Relaxed structures: Pbcn W2C(111) on Immm RbO(011)

2 cells of W2C(111) on 5 of RbO(011), with [01-1] along [31-1]; the film is strained by +0.4% and −3.2% in the plane and +1.6% along its normal. The learned potential PET-MAD placed the film on the substrate, for up to three pairs of terminations. DFT then relaxed up to 6 Å on each side of the interface, with the rest of the substrate held and the rest of the film rigid, and the same atoms of each slab alone.

The interface (32 C, 40 O, 40 Rb and 64 W atoms), relaxed in r2SCAN+rVV10:
176
Lattice="-6.21 -4.6033 0 8.2801 -9.2067 0 0 0 43.2" pbc="T T F"
Rb 2.057 -12.182 6.508
Rb -0.013 -7.579 6.508
Rb 4.127 -7.579 6.508
Rb -2.083 -2.975 6.508
Rb 2.057 -2.975 6.508
O 2.054 -9.355 7.063
O 6.194 -9.355 7.063
O -4.156 -4.752 7.063
O -0.016 -4.752 7.063
O 4.124 -4.752 7.063
O -2.087 -8.367 8.211
O 2.053 -8.367 8.211
O 6.193 -8.367 8.211
O -4.157 -3.763 8.211
O -0.017 -3.763 8.211
Rb -0.011 -10.162 8.753
Rb 4.128 -10.162 8.753
Rb -2.082 -5.559 8.753
Rb 2.058 -5.559 8.753
Rb -0.012 -0.956 8.753
Rb -2.07 -8.301 11.075
Rb 2.07 -8.301 11.075
Rb 6.21 -8.301 11.075
Rb -4.14 -3.698 11.075
Rb 0 -3.698 11.075
O 0 -10.106 11.611
O 4.14 -10.106 11.611
O -2.07 -5.503 11.611
O 2.07 -5.503 11.611
O 0 -0.9 11.611
O 2.07 -13.73 12.767
O 0 -9.127 12.767
O 4.14 -9.127 12.767
O -2.07 -4.524 12.767
O 2.07 -4.524 12.767
Rb 2.07 -10.932 13.303
Rb -4.14 -6.329 13.303
Rb 0 -6.329 13.303
Rb 4.14 -6.329 13.303
Rb -2.07 -1.726 13.303
Rb 2.07 -13.661 15.615
Rb 0 -9.058 15.615
Rb 4.14 -9.058 15.615
Rb -2.07 -4.454 15.615
Rb 2.07 -4.454 15.615
O 2.07 -10.863 16.152
O -4.14 -6.26 16.152
O 0 -6.26 16.152
O 4.14 -6.26 16.152
O -2.07 -1.656 16.152
O 2.07 -9.884 17.308
O 6.21 -9.884 17.308
O -4.14 -5.28 17.308
O 0 -5.28 17.308
O 4.14 -5.28 17.308
Rb 4.13 -11.675 17.73
Rb -2.062 -7.092 17.849
Rb 6.18 -7.078 17.846
Rb 0.02 -2.501 17.843
Rb 2.079 -7.117 17.877
Rb 0.123 -5.325 20.135
Rb 6.036 -9.889 20.188
Rb 2.059 -9.821 20.24
Rb 4.043 -5.204 20.194
Rb -4.156 -5.022 20.184
O 6.172 -7.149 20.635
O -2.121 -6.907 20.608
O -0.11 -2.389 20.595
O 2.064 -7.163 20.663
O -0.148 -1.308 21.626
O -0.025 -10.677 21.655
O -2.033 -5.901 21.69
O 4.182 -11.555 21.785
Rb 1.989 -2.831 22.313
Rb -0.138 -7.947 22.529
Rb 3.974 -7.502 22.503
Rb 1.595 -12.646 22.662
Rb -1.446 -3.549 22.848
O 4.337 -11.417 23.175
O 3.668 -4.815 23.321
W 4.264 -11.323 25.018
W 3.345 -4.527 25.035
C 1.46 -8.696 25.697
C 0.437 -1.806 25.67
C 5.298 -9.795 25.843
W 3.545 -8.608 25.818
W -3.678 -6.336 25.788
C -1.94 -7.511 25.854
W 1.415 -6.651 25.999
W -5.826 -4.373 25.993
W 1.766 -10.701 26.31
W 0.75 -3.806 26.295
C -0.233 -10.889 26.637
W -0.401 -8.806 26.624
C -1.264 -3.993 26.597
W -1.443 -1.906 26.59
C 3.411 -11.96 26.794
C 2.36 -5.057 26.842
W 6.199 -8.31 27.013
W -1.044 -6.01 27.012
W -3.243 -4.061 27.137
W 3.998 -6.357 27.158
W 4.298 -10.396 27.809
W -2.956 -8.091 27.825
W 2.181 -8.523 28.012
W 1.146 -1.618 27.995
W 2.533 -12.575 28.608
W 1.497 -5.676 28.641
W 0.308 -10.621 28.796
W -0.735 -3.708 28.777
C 6.69 -8.098 29.033
C 3.114 -6.939 29.015
C -0.56 -5.79 29.036
C -4.135 -4.633 28.998
W 6.878 -10.175 29.256
W -0.366 -7.872 29.27
W 4.699 -8.158 29.655
W -2.548 -5.847 29.651
C 4.892 -10.229 29.844
C 1.25 -9.091 29.838
C -2.359 -7.923 29.849
C 0.216 -2.187 29.828
W 4.045 -5.403 30.068
W -3.203 -3.104 30.063
W 2.866 -10.342 30.317
W 1.826 -3.434 30.319
W 2.171 -7.505 30.858
W -5.074 -5.204 30.858
W 1.061 -12.524 31.08
W 0.026 -5.619 31.08
W 0.344 -9.669 31.634
W -0.691 -2.764 31.634
W 5.376 -10.007 31.868
W -1.869 -7.705 31.868
C 1.949 -10.937 32.104
C 4.528 -5.181 32.095
C 0.914 -4.032 32.104
C -2.717 -2.879 32.095
W 4.742 -7.262 32.34
W -2.503 -4.961 32.34
W 3.562 -12.143 32.694
W 2.527 -5.238 32.694
C 6.33 -8.485 32.914
C 2.74 -7.317 32.904
C -0.915 -6.183 32.914
C -4.505 -5.016 32.904
W 2.906 -9.395 33.127
W 1.871 -2.49 33.127
W 0.708 -7.442 33.317
W -0.327 -0.537 33.317
W 1.033 -11.518 33.942
W -0.002 -4.613 33.942
W -1.123 -9.636 34.123
W -2.158 -2.731 34.123
W 5.354 -9.002 34.761
W -1.891 -6.7 34.761
W 3.173 -7.084 34.968
W -4.072 -4.782 34.968
C -0.224 -8.012 35.066
C -1.259 -1.107 35.066
C 3.409 -9.104 35.349
C -3.836 -6.802 35.349
W 3.599 -11.186 35.383
W 2.564 -4.281 35.383
W 1.399 -9.319 35.6
W 0.364 -2.414 35.6
W 1.767 -13.34 35.985
W 0.732 -6.435 35.985
C 1.674 -11.312 36.192
W 5.797 -6.754 36.215
C 4.029 -5.618 36.155
W -1.448 -4.452 36.215
C 0.639 -4.407 36.192
C -3.216 -3.317 36.155
W -1.123 -8.613 36.717
W -2.158 -1.708 36.717

The strained slab of Pbcn W2C(111) alone (32 C and 64 W atoms), relaxed in r2SCAN+rVV10:
96
Lattice="-6.21 -4.6033 0 8.2801 -9.2067 0 0 0 25.6" pbc="T T F"
W 4.269 -11.362 7.071
W 3.234 -4.457 7.071
C 5.336 -9.745 7.573
C 1.453 -8.68 7.562
W 3.545 -8.594 7.588
C -1.909 -7.444 7.573
W -3.7 -6.292 7.588
C 0.418 -1.774 7.562
W 2.392 -13.543 7.804
W 1.357 -6.638 7.803
W 1.708 -10.686 8.133
W 0.674 -3.781 8.133
C -0.295 -10.865 8.425
W -0.447 -8.77 8.443
C -1.33 -3.96 8.425
W -1.482 -1.865 8.443
C 3.329 -11.932 8.692
C 2.294 -5.027 8.692
W 6.129 -8.278 8.857
W -1.116 -5.976 8.857
W 3.95 -6.344 8.987
W -3.295 -4.042 8.987
W 4.235 -10.32 9.633
W -3.01 -8.019 9.633
W 2.133 -8.496 9.834
W 1.098 -1.591 9.834
W 2.463 -12.576 10.443
W 1.428 -5.671 10.443
W 0.268 -10.6 10.613
W -0.767 -3.695 10.613
C 3.067 -6.911 10.842
C -4.178 -4.609 10.842
C 6.634 -8.081 10.872
C -0.611 -5.78 10.872
W 6.829 -10.166 11.095
W -0.416 -7.865 11.095
W 4.652 -8.133 11.5
W -2.593 -5.832 11.5
C 4.839 -10.205 11.67
C 1.21 -9.071 11.666
C -2.406 -7.904 11.67
C 0.175 -2.166 11.666
W 3.998 -5.381 11.903
W -3.247 -3.079 11.903
W 2.817 -10.328 12.151
W 1.782 -3.423 12.151
W 2.12 -7.48 12.69
W -5.125 -5.178 12.69
W 1.009 -12.498 12.913
W -0.026 -5.593 12.913
W 0.293 -9.643 13.467
W -0.742 -2.738 13.467
W 5.325 -9.981 13.7
W -1.92 -7.679 13.7
C 1.898 -10.911 13.936
C 4.477 -5.155 13.928
C 0.863 -4.006 13.936
C -2.768 -2.854 13.928
W 4.691 -7.237 14.172
W -2.554 -4.935 14.172
W 3.511 -12.118 14.526
W 2.476 -5.213 14.526
C 6.279 -8.459 14.747
C 2.688 -7.292 14.736
C -0.966 -6.158 14.747
C -4.556 -4.99 14.736
W 2.855 -9.369 14.96
W 1.82 -2.464 14.96
W 0.657 -7.416 15.149
W -0.379 -0.511 15.149
W 0.982 -11.492 15.775
W -0.053 -4.587 15.775
W -1.174 -9.611 15.956
W -2.209 -2.706 15.956
W 5.303 -8.976 16.593
W -1.942 -6.675 16.593
W 3.122 -7.059 16.801
W -4.123 -4.757 16.801
C -0.275 -7.987 16.898
C -1.31 -1.082 16.898
W 3.548 -11.16 17.215
C 3.358 -9.079 17.182
C -3.887 -6.777 17.182
W 2.513 -4.255 17.215
W 1.347 -9.293 17.433
W 0.312 -2.388 17.433
W 1.715 -13.314 17.817
W 0.68 -6.409 17.817
C 1.623 -11.287 18.024
W 5.746 -6.728 18.048
C 3.978 -5.593 17.988
W -1.499 -4.427 18.048
C 0.588 -4.382 18.024
C -3.267 -3.291 17.988
W -1.174 -8.588 18.549
W -2.209 -1.682 18.549

The interface (32 C, 40 O, 40 Rb and 64 W atoms), relaxed in r2SCAN+rVV10:
176
Lattice="-6.21 -4.6033 0 8.2801 -9.2067 0 0 0 43.2" pbc="T T F"
Rb 2.057 -12.182 6.564
Rb -0.013 -7.579 6.564
Rb 4.127 -7.579 6.564
Rb -2.083 -2.975 6.564
Rb 2.057 -2.975 6.564
O 2.054 -9.355 7.12
O 6.194 -9.355 7.12
O -4.156 -4.752 7.12
O -0.016 -4.752 7.12
O 4.124 -4.752 7.12
O -2.087 -8.367 8.268
O 2.053 -8.367 8.268
O 6.193 -8.367 8.268
O -4.157 -3.763 8.268
O -0.017 -3.763 8.268
Rb -0.011 -10.162 8.81
Rb 4.128 -10.162 8.81
Rb -2.082 -5.559 8.81
Rb 2.058 -5.559 8.81
Rb -0.012 -0.956 8.81
Rb -2.07 -8.301 11.131
Rb 2.07 -8.301 11.131
Rb 6.21 -8.301 11.131
Rb -4.14 -3.698 11.131
Rb 0 -3.698 11.131
O 0 -10.106 11.668
O 4.14 -10.106 11.668
O -2.07 -5.503 11.668
O 2.07 -5.503 11.668
O 0 -0.9 11.668
O 2.07 -13.73 12.824
O 0 -9.127 12.824
O 4.14 -9.127 12.824
O -2.07 -4.524 12.824
O 2.07 -4.524 12.824
Rb 2.07 -10.932 13.36
Rb -4.14 -6.329 13.36
Rb 0 -6.329 13.36
Rb 4.14 -6.329 13.36
Rb -2.07 -1.726 13.36
Rb 2.07 -13.661 15.672
Rb 0 -9.058 15.672
Rb 4.14 -9.058 15.672
Rb -2.07 -4.454 15.672
Rb 2.07 -4.454 15.672
O 2.07 -10.863 16.209
O -4.14 -6.26 16.209
O 0 -6.26 16.209
O 4.14 -6.26 16.209
O -2.07 -1.656 16.209
O 2.07 -9.884 17.365
O 6.21 -9.884 17.365
O -4.14 -5.28 17.365
O 0 -5.28 17.365
O 4.14 -5.28 17.365
Rb -2.074 -7.052 17.826
Rb 4.167 -11.694 17.917
Rb 2.074 -7.088 17.871
Rb 6.215 -7.121 17.896
Rb -0.013 -2.479 17.952
Rb 2.157 -9.829 20.097
Rb 4.133 -5.199 20.157
Rb 6.374 -9.869 20.339
Rb 0.011 -5.079 20.265
Rb -4.253 -5.247 20.365
O 2.12 -6.991 20.632
O 6.241 -7.021 20.693
O 4.137 -11.71 20.791
O 0.13 -2.489 20.847
O 4.171 -10.559 21.732
O 0.013 -10.498 21.657
O 2.108 -5.976 21.727
O -2.049 -6.297 21.98
Rb 0.347 -7.932 22.433
Rb 4.158 -7.748 22.47
Rb 2.065 -12.041 22.702
Rb -2.167 -3.126 22.672
Rb 1.899 -3.477 22.889
O -1.955 -6.179 23.387
O 6.611 -9.678 23.994
W -1.542 -6.279 25.197
W 5.751 -8.609 25.383
W -0.805 -1.363 25.541
W 0.129 -8.252 25.684
W 0.868 -11.06 26.133
W -0.159 -4.174 26.145
C 2.99 -10.997 26.161
C -0.851 -9.894 26.222
C 1.943 -4.079 26.205
C -1.826 -2.943 26.249
W 2.076 -6.105 26.432
W 3.116 -13.021 26.46
W 2.814 -8.983 26.644
W 1.719 -2.072 26.758
W 4.915 -10.947 27.042
W -2.334 -8.616 27.023
C -2.475 -6.513 27.104
C 4.762 -8.835 27.205
C 1.164 -7.755 27.286
C 0.099 -0.851 27.298
W -2.684 -4.451 27.444
W 4.544 -6.741 27.465
W 6.775 -8.784 27.783
W -0.482 -6.447 27.765
W 0.253 -9.332 28.277
W -0.805 -2.413 28.283
W 2.355 -11.197 28.474
W 1.334 -4.295 28.479
W 2.058 -7.147 29.051
W -5.186 -4.841 29.064
W 4.235 -9.084 29.243
W -2.987 -6.782 29.227
C 1.502 -12.765 29.547
C 4.09 -6.997 29.511
C 0.464 -5.867 29.538
C -3.149 -4.702 29.495
W 3.895 -4.912 29.719
W -3.353 -2.618 29.723
W 6.069 -6.942 30.148
W -1.171 -4.648 30.132
C 3.31 -10.617 30.296
C -0.325 -9.475 30.315
C 2.281 -3.702 30.297
C -1.357 -2.577 30.33
W 6.72 -9.712 30.557
W -0.516 -7.406 30.561
W 1.703 -9.352 30.771
W 0.677 -2.449 30.781
W 2.401 -12.186 31.336
W 1.366 -5.281 31.336
W 3.512 -7.168 31.558
W -3.733 -4.866 31.558
W 4.228 -10.025 32.122
W -3.017 -7.724 32.122
W -0.808 -9.674 32.344
W -1.843 -2.769 32.344
C 6.237 -9.908 32.606
C 2.62 -8.754 32.577
C -1.008 -7.606 32.606
C 1.585 -1.849 32.577
W 6.027 -7.833 32.808
W -1.217 -5.531 32.808
W 1 -7.552 33.158
W -0.035 -0.647 33.158
C 1.833 -12.375 33.357
C 4.446 -6.597 33.378
C 0.798 -5.47 33.357
C -2.8 -4.296 33.378
W 1.663 -10.304 33.595
W 0.628 -3.399 33.595
W 3.877 -12.236 33.821
W 2.842 -5.332 33.821
W 3.523 -8.158 34.417
W -3.722 -5.856 34.417
W 5.711 -10.148 34.682
W -1.534 -7.846 34.682
W 5.376 -6.054 35.194
W -1.869 -3.752 35.194
W 1.422 -12.58 35.397
W 0.387 -5.675 35.397
C 4.865 -11.668 35.787
C 1.119 -10.552 35.82
W 0.993 -8.461 35.811
C 3.83 -4.763 35.787
C 0.084 -3.647 35.82
W -0.042 -1.556 35.811
W 3.176 -10.419 35.975
W 2.141 -3.514 35.975
W 2.794 -6.385 36.369
W -4.451 -4.083 36.369
C 6.753 -9.531 36.518
C -0.492 -7.229 36.518
W 5.067 -8.379 36.59
W -2.178 -6.077 36.59
C 2.975 -8.437 36.658
C -4.27 -6.136 36.658

The strained slab of Pbcn W2C(111) alone (32 C and 64 W atoms), relaxed in r2SCAN+rVV10:
96
Lattice="-6.21 -4.6033 0 8.2801 -9.2067 0 0 0 25.6" pbc="T T F"
W 5.855 -8.619 7.156
W -1.39 -6.317 7.156
W 0.196 -8.318 7.438
W -0.839 -1.413 7.438
W 0.925 -11.126 7.949
W -0.11 -4.221 7.949
C 3.024 -11.025 7.992
C -0.804 -9.95 8.002
C 1.989 -4.12 7.992
C -1.839 -3.045 8.002
W 2.093 -6.151 8.224
W -5.152 -3.85 8.224
W 2.798 -9.032 8.534
W 1.763 -2.127 8.534
W 4.953 -10.985 8.815
W -2.292 -8.683 8.816
C 4.796 -8.859 8.908
C -2.449 -6.557 8.909
C 1.182 -7.799 9.091
C 0.147 -0.894 9.091
W 4.574 -6.791 9.267
W -2.671 -4.489 9.267
W 6.806 -8.818 9.557
W -0.439 -6.517 9.557
W 0.279 -9.377 10.081
W -0.756 -2.472 10.081
W 2.403 -11.249 10.272
W 1.368 -4.344 10.272
W 2.095 -7.198 10.855
W -5.15 -4.896 10.855
W 4.29 -9.133 11.019
W -2.955 -6.831 11.019
C 1.544 -12.818 11.342
C 4.132 -7.046 11.307
C 0.509 -5.913 11.342
C -3.112 -4.745 11.307
W 3.938 -4.959 11.51
W -3.307 -2.657 11.51
W 6.114 -6.998 11.945
W -1.131 -4.696 11.945
C 3.358 -10.652 12.09
C -0.281 -9.529 12.118
C 2.323 -3.747 12.09
C -1.316 -2.624 12.119
W 6.767 -9.758 12.354
W -0.478 -7.457 12.354
W 1.748 -9.396 12.573
W 0.713 -2.491 12.573
W 2.446 -12.229 13.132
W 1.411 -5.324 13.132
W 3.557 -7.211 13.354
W -3.688 -4.909 13.354
W 4.274 -10.069 13.918
W -2.971 -7.767 13.918
W -0.763 -9.717 14.14
W -1.798 -2.812 14.14
C 6.282 -9.951 14.402
C 2.665 -8.797 14.373
C -0.963 -7.65 14.402
C 1.63 -1.892 14.373
W 6.072 -7.876 14.604
W -1.173 -5.575 14.604
W 1.045 -7.596 14.954
W 0.01 -0.691 14.954
C 1.878 -12.418 15.153
C 4.49 -6.641 15.174
C 0.843 -5.513 15.153
C -2.755 -4.339 15.174
W 1.708 -10.347 15.392
W 0.673 -3.442 15.392
W 3.922 -12.28 15.617
W 2.887 -5.375 15.617
W 3.568 -8.201 16.213
W -3.677 -5.899 16.213
W 5.756 -10.191 16.478
W -1.489 -7.89 16.478
W 5.421 -6.097 16.991
W -1.824 -3.796 16.991
W 1.467 -12.623 17.193
W 0.432 -5.718 17.193
C 1.164 -10.596 17.616
W 1.038 -8.504 17.607
C 3.875 -4.806 17.583
C 0.129 -3.691 17.616
C -3.37 -2.505 17.583
W 0.003 -1.599 17.607
W 3.221 -10.463 17.771
W 2.186 -3.558 17.771
W 2.839 -6.428 18.165
W -4.406 -4.127 18.165
C 6.798 -9.574 18.314
C -0.447 -7.272 18.314
W 5.112 -8.422 18.386
W -2.133 -6.12 18.386
C 3.02 -8.481 18.454
C -4.226 -6.179 18.454

The interface (32 C, 40 O, 40 Rb and 64 W atoms), relaxed in r2SCAN+rVV10:
176
Lattice="-6.21 -4.6033 0 8.2801 -9.2067 0 0 0 43.2" pbc="T T F"
Rb 2.057 -12.182 6.571
Rb -0.013 -7.579 6.571
Rb 4.127 -7.579 6.571
Rb -2.083 -2.975 6.571
Rb 2.057 -2.975 6.571
O 2.054 -9.355 7.127
O 6.194 -9.355 7.127
O -4.156 -4.752 7.127
O -0.016 -4.752 7.127
O 4.124 -4.752 7.127
O -2.087 -8.367 8.275
O 2.053 -8.367 8.275
O 6.193 -8.367 8.275
O -4.157 -3.763 8.275
O -0.017 -3.763 8.275
Rb -0.011 -10.162 8.816
Rb 4.128 -10.162 8.816
Rb -2.082 -5.559 8.816
Rb 2.058 -5.559 8.816
Rb -0.012 -0.956 8.816
Rb -2.07 -8.301 11.138
Rb 2.07 -8.301 11.138
Rb 6.21 -8.301 11.138
Rb -4.14 -3.698 11.138
Rb 0 -3.698 11.138
O 0 -10.106 11.675
O 4.14 -10.106 11.675
O -2.07 -5.503 11.675
O 2.07 -5.503 11.675
O 0 -0.9 11.675
O 2.07 -13.73 12.831
O 0 -9.127 12.831
O 4.14 -9.127 12.831
O -2.07 -4.524 12.831
O 2.07 -4.524 12.831
Rb 2.07 -10.932 13.367
Rb -4.14 -6.329 13.367
Rb 0 -6.329 13.367
Rb 4.14 -6.329 13.367
Rb -2.07 -1.726 13.367
Rb 2.07 -13.661 15.679
Rb 0 -9.058 15.679
Rb 4.14 -9.058 15.679
Rb -2.07 -4.454 15.679
Rb 2.07 -4.454 15.679
O 2.07 -10.863 16.215
O -4.14 -6.26 16.215
O 0 -6.26 16.215
O 4.14 -6.26 16.215
O -2.07 -1.656 16.215
O 2.07 -9.884 17.372
O 6.21 -9.884 17.372
O -4.14 -5.28 17.372
O 0 -5.28 17.372
O 4.14 -5.28 17.372
Rb 4.127 -11.69 17.891
Rb 2.082 -7.122 17.924
Rb -0.003 -2.494 17.924
Rb -2.019 -7.123 17.957
Rb 6.161 -7.054 17.955
Rb -4.055 -5.228 20.143
Rb 2.031 -9.87 20.203
Rb 6.135 -9.853 20.201
Rb 0.255 -5.217 20.286
Rb 3.892 -5.275 20.544
O 4.175 -11.727 20.716
O 2.045 -7.261 20.651
O 6.084 -7.07 20.806
O -2.02 -6.994 20.802
O 0.099 -2.461 20.824
O -1.91 -5.876 21.737
O 0.003 -1.326 21.728
O 4.126 -10.786 21.832
O -0.071 -10.694 21.879
Rb 1.988 -12.515 22.299
Rb 0.061 -7.855 22.449
Rb 4.028 -8.01 22.587
Rb -2.021 -3.231 22.58
Rb 2.226 -2.525 22.96
O 2.539 -5.417 23.36
W 2.328 -5.764 25.069
C 1.217 -12.836 25.339
W 3.336 -12.774 25.446
C 0.228 -5.934 25.415
C -3.252 -4.724 25.427
W 1.051 -10.757 25.617
C 3.889 -7.014 25.575
W 0.049 -3.873 25.698
W 0.426 -7.909 25.994
W -0.649 -1.026 25.953
C 5.582 -10.344 26.16
C 2.128 -9.158 26.157
W 5.466 -8.231 26.212
C -1.63 -8.036 26.199
W -1.765 -5.941 26.214
C 1.086 -2.23 26.18
W 4.83 -5.467 26.61
W -2.399 -3.162 26.633
W 3.625 -10.468 26.794
W 2.595 -3.568 26.797
W -4.332 -5.297 27.329
W 2.867 -7.636 27.388
W 1.771 -12.575 27.605
W 0.793 -5.702 27.633
W 1.165 -9.744 28.163
W 0.131 -2.828 28.169
W 6.157 -10.098 28.381
W -1.082 -7.804 28.406
C 2.748 -11.028 28.611
C -0.891 -9.864 28.625
C 1.716 -4.105 28.617
C -1.926 -2.952 28.64
W 5.483 -7.336 28.811
W -1.742 -5.042 28.818
W 3.315 -5.328 29.226
W -3.931 -3.038 29.236
C 7.105 -8.562 29.416
C 3.5 -7.405 29.402
C -0.127 -6.255 29.423
C -3.734 -5.105 29.391
W 3.683 -9.474 29.641
W -3.546 -7.168 29.659
W 1.504 -7.483 29.94
W 0.469 -0.587 29.917
W 1.809 -11.588 30.428
W 0.782 -4.676 30.435
W -0.328 -9.68 30.664
W -1.363 -2.775 30.664
W 6.208 -9.139 31.217
W -1.037 -6.837 31.217
W 3.997 -7.176 31.445
W -3.248 -4.875 31.445
C 4.178 -9.25 31.682
C 0.568 -8.094 31.701
C -3.067 -6.948 31.682
C -0.467 -1.189 31.701
W 4.383 -11.326 31.927
W 3.348 -4.421 31.927
W 2.174 -9.312 32.278
W 1.139 -2.407 32.278
C 2.387 -11.392 32.496
C 4.97 -5.634 32.456
C 1.352 -4.487 32.496
C -2.275 -3.332 32.456
W 1.516 -6.562 32.751
W -5.729 -4.261 32.751
W 0.357 -11.52 32.928
W -0.678 -4.615 32.928
W -0.366 -8.668 33.528
W -1.401 -1.763 33.528
W 4.737 -9.078 33.702
W -2.508 -6.776 33.702
W 3.995 -6.21 34.232
W -3.25 -3.909 34.232
W 2.791 -11.103 34.577
W 1.756 -4.198 34.577
C 5.618 -7.494 34.711
C -1.626 -5.192 34.711
C 1.985 -6.286 34.85
C -5.26 -3.984 34.85
W 2.149 -8.418 35.011
W 1.114 -1.513 35.011
W 7.221 -8.774 35.219
W -0.024 -6.473 35.219
W 0.368 -10.493 35.571
W -0.667 -3.588 35.571
C 3.719 -9.635 35.707
C -3.526 -7.334 35.707
C 0.194 -8.461 35.776
C -0.841 -1.556 35.776
W 5.354 -10.906 35.871
W -1.891 -8.604 35.871
W 4.603 -7.978 36.373
W -2.642 -5.677 36.373
W 2.954 -6.055 36.652
W -4.291 -3.753 36.652

The strained slab of Pbcn W2C(111) alone (32 C and 64 W atoms), relaxed in r2SCAN+rVV10:
96
Lattice="-6.21 -4.6033 0 8.2801 -9.2067 0 0 0 25.6" pbc="T T F"
W 3.302 -12.781 7.228
C 7.399 -8.244 7.153
C 3.948 -7.029 7.245
C 0.154 -5.942 7.153
W 2.267 -5.876 7.228
C -3.297 -4.727 7.245
W 1.025 -10.771 7.431
W -0.01 -3.866 7.431
W 0.347 -7.933 7.789
W -0.688 -1.028 7.789
C 5.545 -10.344 7.984
C 2.083 -9.16 7.969
W 5.434 -8.237 8.005
C -1.7 -8.043 7.984
W -1.811 -5.936 8.005
C 1.048 -2.255 7.969
W 4.808 -5.474 8.425
W -2.437 -3.172 8.425
W 3.592 -10.476 8.602
W 2.557 -3.571 8.602
W 2.85 -7.603 9.13
W -4.395 -5.302 9.13
W 1.744 -12.588 9.416
W 0.709 -5.683 9.416
W 1.12 -9.753 9.957
W 0.085 -2.848 9.957
W 6.122 -10.118 10.198
W -1.123 -7.816 10.198
C 2.707 -11.027 10.418
C -0.937 -9.876 10.435
C 1.672 -4.122 10.418
C -1.972 -2.971 10.435
W 5.447 -7.353 10.62
W -1.798 -5.051 10.62
W 3.268 -5.348 11.039
W -3.977 -3.046 11.039
C 7.069 -8.573 11.221
C 3.46 -7.421 11.189
C -0.176 -6.271 11.221
C -3.785 -5.119 11.189
W 3.654 -9.487 11.455
W -3.591 -7.185 11.455
W 1.462 -7.5 11.725
W 0.427 -0.595 11.725
W 1.766 -11.595 12.232
W 0.731 -4.69 12.232
W -0.371 -9.697 12.464
W -1.406 -2.792 12.464
W 6.165 -9.156 13.017
W -1.079 -6.854 13.017
W 3.955 -7.193 13.245
W -3.29 -4.892 13.245
C 4.136 -9.267 13.483
C 0.525 -8.111 13.502
C -3.109 -6.965 13.483
C -0.51 -1.206 13.502
W 4.34 -11.343 13.727
W 3.305 -4.438 13.727
W 2.132 -9.329 14.079
W 1.097 -2.424 14.079
C 2.344 -11.409 14.296
C 4.928 -5.651 14.256
C 1.309 -4.504 14.296
C -2.317 -3.349 14.256
W 1.474 -6.579 14.551
W -5.771 -4.278 14.551
W 0.314 -11.537 14.728
W -0.721 -4.632 14.728
W -0.409 -8.685 15.328
W -1.444 -1.78 15.328
W 4.694 -9.095 15.502
W -2.551 -6.793 15.502
W 3.953 -6.228 16.032
W -3.292 -3.926 16.032
W 2.749 -11.12 16.378
W 1.714 -4.215 16.378
C 5.576 -7.511 16.512
C -1.669 -5.209 16.512
C 1.943 -6.303 16.651
C -5.302 -4.002 16.651
W 2.106 -8.435 16.811
W 1.071 -1.53 16.811
W 7.178 -8.791 17.02
W -0.067 -6.49 17.02
W 0.325 -10.51 17.371
W -0.71 -3.605 17.371
C 3.677 -9.652 17.507
C -3.568 -7.351 17.507
C 0.152 -8.478 17.576
C -0.883 -1.573 17.576
W 5.312 -10.923 17.671
W -1.933 -8.621 17.671
W 4.561 -7.995 18.173
W -2.684 -5.694 18.173
W 2.912 -6.072 18.452
W -4.333 -3.771 18.452
